Relaxed point defects in CaY2O4 (Fd-3m)

Each is one defect in a periodic cell, named by the atoms that it adds and removes. Nearby atoms may have rearranged, and its site needn't be the most stable one. Unless it was free, the lattice is the bulk crystal's, which may come from another functional.

Sc in place of one Ca atom (Ca7O32ScY16, charge -1), loosely relaxed in r2SCAN:
56
Lattice="0 0 9.5997 0 -9.5997 0 9.5997 0 0" pbc="T T T"
Y 4.71 -9.567 0.032
Y 0.035 -4.895 0.033
O 6.917 -9.516 0.083
O 4.931 -7.299 0.139
O 2.302 -4.667 0.139
O 0.077 -2.69 0.084
Sc 0.837 -8.77 0.829
Ca 6 -3.597 1.158
O 2.247 -2.5 2.25
O 4.931 -9.458 2.301
O 7.099 -7.35 2.25
O 0.137 -4.67 2.302
Y 9.571 -2.424 2.34
Y 7.178 -0.023 2.342
Y 4.808 -7.173 2.423
Y 2.424 -4.791 2.425
O 9.515 -0.082 2.428
O 7.309 -2.287 2.511
O 2.645 -6.955 2.643
O 4.721 -4.876 2.555
Ca 8.411 -6.022 3.578
Ca 3.575 -1.183 3.574
O 9.49 -2.255 4.611
O 7.341 -0.111 4.611
Y 0.033 -9.569 4.705
O 4.721 -7.045 4.721
O 2.55 -4.877 4.723
Y 2.423 -7.175 4.806
Y 4.827 -4.771 4.829
Y 7.22 -2.376 4.809
O 2.301 -9.462 4.932
O 0.137 -7.301 4.929
O 7.11 -4.658 4.943
O 4.938 -2.489 4.944
Ca 6.001 -8.439 6.002
Ca 1.159 -3.599 6.003
O 0.078 -9.516 6.909
O 2.249 -7.35 7.096
O 4.939 -4.656 7.112
O 7.074 -2.525 7.074
Y 9.573 -7.26 7.175
Y 7.22 -4.79 7.225
Y 4.805 -2.376 7.223
Y 2.338 -0.022 7.18
O 7.311 -7.089 7.315
O 9.49 -4.989 7.346
O 2.507 -2.286 7.315
O 4.611 -0.109 7.344
Ca 3.574 -6.025 8.415
Ca 8.475 -1.124 8.475
O 9.516 -7.17 9.518
O 7.343 -4.988 9.491
O 4.611 -2.254 9.489
O 2.438 -0.078 9.521
Y 7.179 -7.256 9.578
Y 2.337 -2.419 9.578

Sc in place of one Ca atom (Ca7O32ScY16, atomic moments summing to 0.6 μB), loosely relaxed in r2SCAN:
56
Lattice="0 0 9.5997 0 -9.5997 0 9.5997 0 0" pbc="T T T"
Y 4.755 -9.584 0.014
Y 0.015 -4.844 0.016
O 6.981 -9.489 0.108
O 4.93 -7.316 0.122
O 2.285 -4.668 0.122
O 0.106 -2.617 0.11
Sc 0.927 -8.673 0.927
Ca 5.998 -3.601 1.182
O 4.931 -9.477 2.284
O 7.071 -7.34 2.26
O 0.119 -4.667 2.285
O 2.26 -2.527 2.259
Y 4.77 -7.196 2.402
Y 2.401 -4.826 2.402
Y 9.591 -2.423 2.372
O 9.534 -0.064 2.439
Y 7.176 -0.007 2.372
O 2.535 -7.059 2.538
O 4.685 -4.913 2.532
O 7.326 -2.272 2.516
Ca 8.394 -6.014 3.585
Ca 3.585 -1.202 3.585
O 9.487 -2.257 4.634
O 7.339 -0.115 4.634
O 4.687 -7.069 4.685
O 2.528 -4.914 4.686
Y 0.014 -9.585 4.755
Y 2.401 -7.197 4.77
Y 4.806 -4.793 4.808
Y 7.211 -2.388 4.808
O 2.284 -9.478 4.932
O 0.118 -7.317 4.931
O 7.089 -4.665 4.935
O 4.931 -2.511 4.936
Ca 5.999 -8.416 5.999
Ca 1.182 -3.601 6
O 0.107 -9.491 6.982
O 2.26 -7.34 7.067
O 4.932 -4.665 7.09
O 7.083 -2.517 7.082
Y 9.592 -7.228 7.176
Y 7.21 -4.792 7.212
Y 4.807 -2.388 7.212
Y 2.372 -0.007 7.176
O 7.326 -7.084 7.33
O 9.486 -4.966 7.343
O 2.513 -2.271 7.33
O 4.635 -0.114 7.341
Ca 3.584 -6.016 8.396
Ca 8.447 -1.15 8.45
O 9.535 -7.16 9.535
O 7.34 -4.966 9.486
O 4.635 -2.256 9.485
O 2.437 -0.064 9.536
Y 7.175 -7.227 9.593
Y 2.371 -2.424 9.593

Sc in place of one Ca atom (Ca15O64ScY32, charge +1), relaxed in r2SCAN:
112
Lattice="9.5997 -9.5997 0 9.5997 0 9.5997 0 -9.5997 9.5997" pbc="T T T"
O 7.074 -7.325 2.274
O 2.275 -2.526 2.275
O 9.604 -9.595 2.395
Y 4.8 -7.197 2.403
Y 2.404 -4.8 2.403
O 4.674 -4.926 2.523
Ca 8.397 -5.998 3.602
Ca 3.603 -1.203 3.603
O 9.481 -11.849 4.649
O 7.351 -9.719 4.649
O 4.674 -7.077 4.674
O 2.523 -4.926 4.674
Y 7.204 -11.996 4.795
Y 9.613 -9.587 4.802
Y 2.403 -7.197 4.799
Y 11.986 -7.214 4.801
Y 4.803 -4.798 4.802
Y 7.198 -2.403 4.802
O 11.875 -9.475 4.926
O 9.725 -7.326 4.926
O 7.074 -4.674 4.926
O 4.927 -2.527 4.927
Ca 10.797 -13.2 6
Ca 6 -8.403 6
O 7.074 -12.125 7.074
O 9.724 -9.477 7.052
O 2.275 -7.325 7.073
O 11.877 -7.324 7.052
O 4.927 -4.674 7.073
O 7.073 -2.527 7.073
Y 7.204 -14.404 7.204
Y 4.796 -11.996 7.204
Y 12.003 -9.603 7.2
Y 9.597 -7.197 7.2
Y 7.198 -4.798 7.198
Y 4.802 -2.402 7.198
O 12.123 -11.874 7.326
O 14.274 -9.723 7.326
O 7.326 -7.078 7.326
O 9.477 -4.926 7.326
O 9.481 -14.55 7.35
O 4.649 -9.719 7.35
Ca 8.401 -10.799 8.401
Ca 3.603 -5.998 8.397
Ca 13.198 -6.001 8.401
Ca 8.397 -1.203 8.397
O 7.351 -14.55 9.481
O 14.273 -11.873 9.477
O 4.649 -11.849 9.481
O 12.125 -9.725 9.475
O 9.474 -7.074 9.474
O 7.326 -4.926 9.477
O 9.603 -16.803 9.603
Y 9.613 -14.398 9.613
Y 12.003 -11.999 9.596
O 2.396 -9.596 9.604
Y 4.802 -9.586 9.613
Y 14.399 -9.603 9.597
Y 7.201 -7.197 9.597
Y 16.798 -7.214 9.613
Y 9.597 -4.801 9.597
Y 11.986 -2.402 9.613
O 11.875 -14.274 9.724
O 9.724 -12.148 9.723
O 7.052 -9.477 9.723
O 16.674 -9.475 9.725
O 4.926 -7.326 9.725
O 14.548 -7.324 9.723
O 11.877 -4.653 9.723
O 9.725 -2.527 9.725
Sc 10.8 -18 10.799
Ca 6 -13.2 10.796
Ca 15.6 -13.2 10.802
Ca 10.8 -8.4 10.8
O 9.725 -14.274 11.874
O 11.876 -12.147 11.876
O 4.926 -9.475 11.874
O 14.547 -9.476 11.876
O 7.052 -7.324 11.876
O 9.724 -4.653 11.876
O 11.995 -16.805 11.995
Y 11.986 -14.398 11.986
Y 9.597 -11.999 12.003
Y 7.2 -9.604 12.003
Y 16.798 -9.586 11.986
Y 4.802 -7.213 11.986
Y 9.613 -2.402 11.986
O 14.249 -14.55 12.118
O 7.326 -11.874 12.122
O 16.95 -11.849 12.118
O 9.475 -9.725 12.125
O 12.125 -7.075 12.125
Ca 13.198 -10.799 13.198
Ca 8.401 -6.002 13.198
O 14.249 -16.681 14.249
O 12.118 -14.551 14.249
O 9.477 -11.874 14.273
O 7.326 -9.723 14.274
Y 14.395 -14.404 14.395
Y 9.597 -9.603 14.399
O 16.673 -14.274 14.525
O 14.526 -12.126 14.525
O 11.876 -9.476 14.547
O 9.724 -7.324 14.547
Ca 15.6 -17.997 15.599
Ca 10.803 -13.2 15.599
O 14.525 -14.274 16.673
O 9.725 -9.475 16.673
Y 11.986 -9.586 16.797
Y 9.613 -7.213 16.798
O 16.95 -16.681 16.95
O 12.118 -11.849 16.95

Sc in place of one Ca atom (Ca7O32ScY16, charge +1), loosely relaxed in HSE06:
56
Lattice="0 0 9.5997 0 -9.5997 0 9.5997 0 0" pbc="T T T"
O 2.395 -9.594 0.005
Y 4.806 -9.585 0.008
O 0.006 -7.205 0.006
Y 7.198 -7.211 0.006
Y 0.016 -4.796 0.007
Y 2.39 -2.404 0.007
O 7.053 -9.474 0.123
O 4.951 -7.323 0.123
O 2.278 -4.65 0.122
O 0.126 -2.549 0.123
Sc 1.202 -8.398 1.197
Ca 6 -3.599 1.195
O 4.952 -9.473 2.271
O 7.051 -7.324 2.271
O 0.125 -4.648 2.272
O 2.276 -2.548 2.271
O 0.009 -9.591 2.392
Y 7.2 -9.588 2.386
O 2.394 -7.206 2.392
Y 4.803 -7.21 2.385
Y 2.39 -4.796 2.384
Y 0.013 -2.402 2.387
O 4.646 -4.954 2.513
O 7.358 -2.244 2.511
Ca 8.399 -5.996 3.601
Ca 3.607 -1.203 3.599
O 4.647 -7.084 4.64
O 2.516 -4.955 4.639
O 9.488 -2.242 4.641
O 7.359 -0.113 4.641
Y 0.015 -9.587 4.802
Y 2.392 -7.209 4.8
Y 4.797 -4.804 4.795
Y 7.207 -2.394 4.792
O 2.278 -9.473 4.946
O 0.127 -7.323 4.949
O 7.072 -4.668 4.926
O 4.933 -2.529 4.927
Ca 6.001 -8.399 5.998
Ca 1.203 -3.598 5.998
O 0.126 -9.472 7.048
O 2.276 -7.323 7.047
O 4.931 -4.669 7.068
O 7.072 -2.529 7.066
Y 2.389 -9.586 7.193
Y 0.013 -7.209 7.197
Y 7.204 -4.803 7.201
Y 4.798 -2.397 7.201
O 7.358 -7.083 7.352
O 9.486 -4.954 7.352
O 2.518 -2.241 7.352
O 4.644 -0.116 7.352
Ca 3.605 -5.996 8.393
Ca 8.399 -1.202 8.393
O 7.36 -4.955 9.482
O 4.645 -2.24 9.481

Sc in place of one Ca atom (Ca7O32ScY16, atomic moments summing to 0.6 μB), relaxed in HSE06:
56
Lattice="0 0 9.5997 0 -9.5997 0 9.5997 0 0" pbc="T T T"
Y 4.756 -9.587 0.012
Y 0.012 -4.842 0.013
O 6.985 -9.484 0.116
O 4.928 -7.32 0.126
O 2.279 -4.67 0.125
O 0.115 -2.613 0.116
Sc 0.931 -8.667 0.932
Ca 5.999 -3.598 1.188
O 4.928 -9.474 2.279
O 7.067 -7.341 2.258
O 0.124 -4.67 2.28
O 2.257 -2.531 2.258
Y 4.774 -7.197 2.403
Y 2.402 -4.824 2.403
Y 9.594 -2.428 2.378
O 9.53 -0.069 2.438
Y 7.171 -0.004 2.378
O 2.546 -7.052 2.548
O 4.682 -4.917 2.533
O 7.334 -2.265 2.519
Ca 8.396 -6.015 3.585
Ca 3.584 -1.203 3.585
O 9.478 -2.258 4.637
O 7.34 -0.121 4.638
O 4.681 -7.067 4.682
O 2.531 -4.917 4.683
Y 0.012 -9.587 4.757
Y 2.401 -7.197 4.775
Y 4.804 -4.795 4.805
Y 7.206 -2.392 4.806
O 2.278 -9.474 4.929
O 0.124 -7.32 4.93
O 7.083 -4.666 4.934
O 4.933 -2.516 4.935
Ca 5.999 -8.411 6.001
Ca 1.187 -3.599 6
O 0.115 -9.483 6.986
O 2.257 -7.341 7.068
O 4.933 -4.665 7.084
O 7.076 -2.522 7.077
Y 9.594 -7.221 7.172
Y 7.206 -4.793 7.207
Y 4.805 -2.393 7.207
Y 2.377 -0.004 7.172
O 7.334 -7.08 7.334
O 9.478 -4.962 7.341
O 2.518 -2.265 7.334
O 4.636 -0.121 7.341
Ca 3.585 -6.015 8.397
Ca 8.444 -1.154 8.446
O 9.53 -7.161 9.531
O 7.34 -4.962 9.479
O 4.636 -2.258 9.478
O 2.437 -0.067 9.531
Y 7.171 -7.222 9.595
Y 2.377 -2.427 9.595

Sc in place of one Ca atom (Ca7O32ScY16, charge -1), loosely relaxed in HSE06:
56
Lattice="0 0 9.5997 0 -9.5997 0 9.5997 0 0" pbc="T T T"
Y 4.701 -9.571 0.027
Y 0.03 -4.903 0.026
O 6.906 -9.509 0.09
O 4.927 -7.304 0.146
O 2.294 -4.672 0.145
O 0.088 -2.702 0.092
Sc 0.828 -8.777 0.823
Ca 6.008 -3.588 1.17
O 4.925 -9.454 2.295
O 7.085 -7.343 2.255
O 0.145 -4.675 2.293
O 2.252 -2.512 2.253
Y 9.586 -2.43 2.347
Y 7.169 -0.009 2.349
Y 4.797 -7.172 2.428
Y 2.429 -4.799 2.43
O 9.505 -0.088 2.427
O 7.327 -2.272 2.516
O 2.645 -6.952 2.648
O 4.723 -4.877 2.552
Ca 8.417 -6.023 3.577
Ca 3.574 -1.181 3.574
O 9.48 -2.259 4.615
O 7.339 -0.117 4.616
Y 0.03 -9.573 4.698
O 4.722 -7.047 4.723
O 2.55 -4.876 4.724
Y 2.428 -7.171 4.8
Y 4.818 -4.78 4.82
Y 7.215 -2.38 4.81
O 2.295 -9.455 4.927
O 0.144 -7.306 4.925
O 7.1 -4.659 4.94
O 4.939 -2.498 4.941
Ca 6.007 -8.43 6.01
Ca 1.169 -3.59 6.007
O 0.086 -9.508 6.899
O 2.251 -7.345 7.087
O 4.939 -4.659 7.102
O 7.069 -2.528 7.071
Y 9.586 -7.252 7.17
Y 7.216 -4.789 7.22
Y 4.806 -2.382 7.218
Y 2.345 -0.01 7.173
O 7.326 -7.084 7.326
O 9.481 -4.983 7.339
O 2.513 -2.272 7.327
O 4.615 -0.119 7.34
Ca 3.574 -6.026 8.42
Ca 8.481 -1.121 8.48
O 9.506 -7.172 9.512
O 7.339 -4.984 9.483
O 4.616 -2.259 9.481
O 2.435 -0.083 9.515
Y 7.171 -7.251 9.589
Y 2.346 -2.424 9.589

One interstitial H atom (Ca8HO32Y16, charge +1), loosely relaxed in r2SCAN:
57
Lattice="0 0 9.5997 0 -9.5997 0 9.5997 0 0" pbc="T T T"
Y 4.766 -9.537 0.033
O 7.057 -9.457 0.144
O 0.118 -2.509 0.141
O 4.949 -7.266 0.176
O 2.284 -4.675 0.15
Ca 1.003 -8.491 1.064
Ca 6.006 -3.568 1.178
O 4.844 -9.348 2.325
O 7.171 -7.307 2.268
O 0.165 -4.7 2.27
O 2.273 -2.555 2.293
H 2.975 -8.219 2.444
Y 5.024 -7.069 2.436
Y 2.415 -4.742 2.394
Y 9.573 -2.421 2.41
Y 7.181 -0.012 2.408
O 2.563 -7.33 2.467
O 4.674 -4.878 2.539
O 7.301 -2.263 2.537
O 9.434 -0.155 2.518
Ca 8.444 -5.964 3.637
Ca 3.604 -1.21 3.625
O 2.514 -4.958 4.638
O 4.703 -7.022 4.674
O 9.479 -2.264 4.675
O 7.326 -0.104 4.672
Y 0.006 -9.586 4.793
Y 4.789 -4.743 4.841
Y 7.203 -2.378 4.821
O 2.293 -9.456 4.926
O 0.183 -7.313 4.903
Y 2.45 -7.195 4.902
O 7.061 -4.65 4.926
O 4.921 -2.49 4.961
Ca 5.993 -8.398 6.007
Ca 1.206 -3.591 5.995
O 0.112 -9.451 7.076
O 2.288 -7.318 7.092
O 4.914 -4.637 7.096
O 7.067 -2.505 7.085
Y 9.591 -7.174 7.16
Y 7.195 -4.775 7.2
Y 4.805 -2.357 7.24
Y 2.378 -0.013 7.208
O 7.323 -7.055 7.301
O 9.474 -4.905 7.31
O 2.521 -2.268 7.338
O 4.653 -0.083 7.365
Ca 3.613 -5.981 8.424
Ca 8.381 -1.196 8.397
O 9.459 -7.049 9.418
O 7.329 -4.916 9.472
O 4.662 -2.215 9.512
O 2.493 -0.118 9.489
Y 7.207 -7.193 9.552
Y -0.001 -4.781 9.583
Y 2.393 -2.396 9.597

One interstitial H atom (Ca8HO32Y16, charge -1), loosely relaxed in r2SCAN:
57
Lattice="0 0 9.5997 0 -9.5997 0 9.5997 0 0" pbc="T T T"
Y 7.19 -7.167 0.027
O 2.139 -4.775 0.026
Y 9.575 -4.782 0.018
O 7.094 -9.436 0.104
O 0.171 -2.521 0.127
Y 2.541 -2.467 0.064
O 4.917 -7.278 0.155
Ca 1.208 -8.393 1.2
H 3.814 -3.619 1.166
Ca 5.877 -3.598 1.202
O 4.922 -9.515 2.25
O 7.097 -7.358 2.295
O 0.172 -4.672 2.28
Y 2.542 -4.732 2.327
O 2.157 -2.43 2.366
Y 9.585 -2.41 2.389
Y 7.195 -0.029 2.371
Y 4.814 -7.248 2.45
O 2.546 -7.059 2.519
O 7.293 -2.291 2.509
O 9.457 -0.11 2.522
O 4.831 -5.072 2.68
Ca 8.406 -5.977 3.584
Ca 3.579 -1.19 3.606
O 4.642 -7.125 4.732
O 2.543 -4.915 4.661
O 9.457 -2.273 4.688
O 7.304 -0.141 4.654
Y 2.364 -7.18 4.786
Y 7.194 -2.423 4.771
Y 9.576 -0.005 4.791
O 2.241 -9.465 4.932
O 0.093 -7.322 4.928
Y 4.81 -4.841 4.853
O 4.921 -2.546 4.882
O 7.095 -4.689 4.963
Ca 6.026 -8.396 6.001
Ca 1.208 -3.599 6
O 7.096 -2.499 7.041
O 0.093 -9.468 7.075
O 2.242 -7.326 7.071
O 4.919 -4.64 7.12
Y 4.814 -2.346 7.149
Y 9.577 -7.184 7.211
Y 7.191 -4.768 7.232
Y 2.364 -0.01 7.216
O 7.303 -7.05 7.345
O 9.451 -4.916 7.315
O 2.545 -2.279 7.335
O 4.641 -0.065 7.271
Ca 3.579 -5.999 8.397
Ca 8.409 -1.214 8.42
O 4.828 -2.117 9.325
O 9.45 -7.084 9.478
O 7.286 -4.905 9.495
O 2.542 -0.134 9.484
Y 4.81 -9.544 9.554

One interstitial H atom (Ca16HO64Y32, atomic moments summing to 0.7 μB), relaxed in r2SCAN:
113
Lattice="9.5997 -9.5997 0 9.5997 0 9.5997 0 -9.5997 9.5997" pbc="T T T"
Y 7.195 -7.196 0.002
O 7.068 -7.323 2.277
O 2.275 -2.528 2.272
Y 9.607 -11.995 2.405
Y 7.199 -9.595 2.402
O 9.475 -9.72 2.528
O 4.665 -4.928 2.53
Ca 8.398 -5.999 3.599
Ca 3.594 -1.2 3.6
O 9.474 -11.871 4.68
O 7.324 -9.724 4.676
O 4.667 -7.074 4.675
O 2.522 -4.926 4.676
Y 7.199 -11.998 4.805
Y 9.596 -9.598 4.801
Y 11.994 -7.198 4.799
Y 4.796 -4.801 4.801
Y 7.196 -2.402 4.796
O 11.868 -9.473 4.927
O 9.723 -7.325 4.925
O 7.069 -4.677 4.924
O 4.923 -2.527 4.919
Ca 10.796 -13.203 6.009
Ca 5.995 -8.4 6
O 7.068 -12.123 7.076
O 9.723 -9.475 7.074
O 2.269 -7.326 7.073
O 11.868 -7.327 7.073
O 4.924 -4.67 7.073
O 7.074 -2.527 7.067
Y 9.594 -16.797 7.203
Y 7.194 -14.398 7.204
Y 11.995 -9.601 7.202
Y 9.595 -7.201 7.199
Y 7.199 -4.8 7.196
Y 4.801 -2.393 7.187
O 9.46 -14.524 7.326
O 12.127 -11.876 7.336
O 4.668 -9.724 7.326
O 14.266 -9.718 7.32
O 7.323 -7.075 7.325
O 9.475 -4.927 7.322
Ca 8.398 -10.801 8.401
Ca 3.595 -6 8.4
Ca 13.194 -5.999 8.4
Ca 8.394 -1.197 8.398
O 14.326 -11.839 9.444
O 9.459 -16.674 9.475
O 7.308 -14.523 9.477
O 4.664 -11.87 9.471
O 2.522 -9.723 9.474
O 12.126 -9.734 9.477
O 9.474 -7.078 9.472
O 7.341 -4.935 9.465
Y 9.576 -14.398 9.601
Y 12.002 -12.003 9.605
Y 4.796 -9.599 9.599
Y 14.399 -9.585 9.594
Y 7.199 -7.204 9.6
Y 9.607 -4.804 9.595
Y 11.994 -2.398 9.598
O 11.811 -14.305 9.694
O 9.73 -12.124 9.725
O 7.069 -9.476 9.723
O 16.672 -9.466 9.728
O 4.924 -7.327 9.73
O 14.521 -7.319 9.728
O 11.874 -4.672 9.728
O 9.72 -2.528 9.728
H 13.499 -13.272 10.726
Ca 10.797 -17.99 10.797
Ca 5.981 -13.199 10.8
Ca 15.672 -13.198 10.802
Ca 10.795 -8.408 10.803
O 9.729 -14.274 11.876
O 11.823 -12.099 11.9
O 4.922 -9.481 11.873
O 14.524 -9.473 11.871
O 7.074 -7.333 11.873
O 9.719 -4.672 11.872
Y 12.002 -14.394 11.997
Y 9.582 -11.999 12
Y 7.195 -9.604 11.998
Y 4.801 -7.213 12.007
Y 14.395 -7.2 12.002
Y 11.994 -4.802 12.002
O 12.127 -16.664 12.124
O 7.311 -11.877 12.122
O 16.942 -11.863 12.137
O 9.462 -9.724 12.127
O 12.12 -7.076 12.127
O 14.325 -14.555 12.16
Ca 13.195 -10.799 13.2
Ca 8.394 -6.001 13.202
O 14.265 -16.679 14.281
O 12.126 -14.523 14.266
O 9.461 -11.872 14.276
O 7.32 -9.728 14.272
Y 14.399 -14.405 14.415
Y 9.594 -9.601 14.399
Y 11.993 -7.201 14.401
O 16.672 -14.272 14.533
O 14.524 -12.128 14.526
O 11.868 -9.473 14.526
O 9.722 -7.326 14.527
Ca 15.599 -18 15.599
Ca 10.795 -13.196 15.592
O 14.52 -14.272 16.681
O 9.721 -9.472 16.673
Y 14.394 -11.997 16.799
Y 11.993 -9.598 16.799
O 16.919 -16.672 16.928
O 12.12 -11.872 16.924
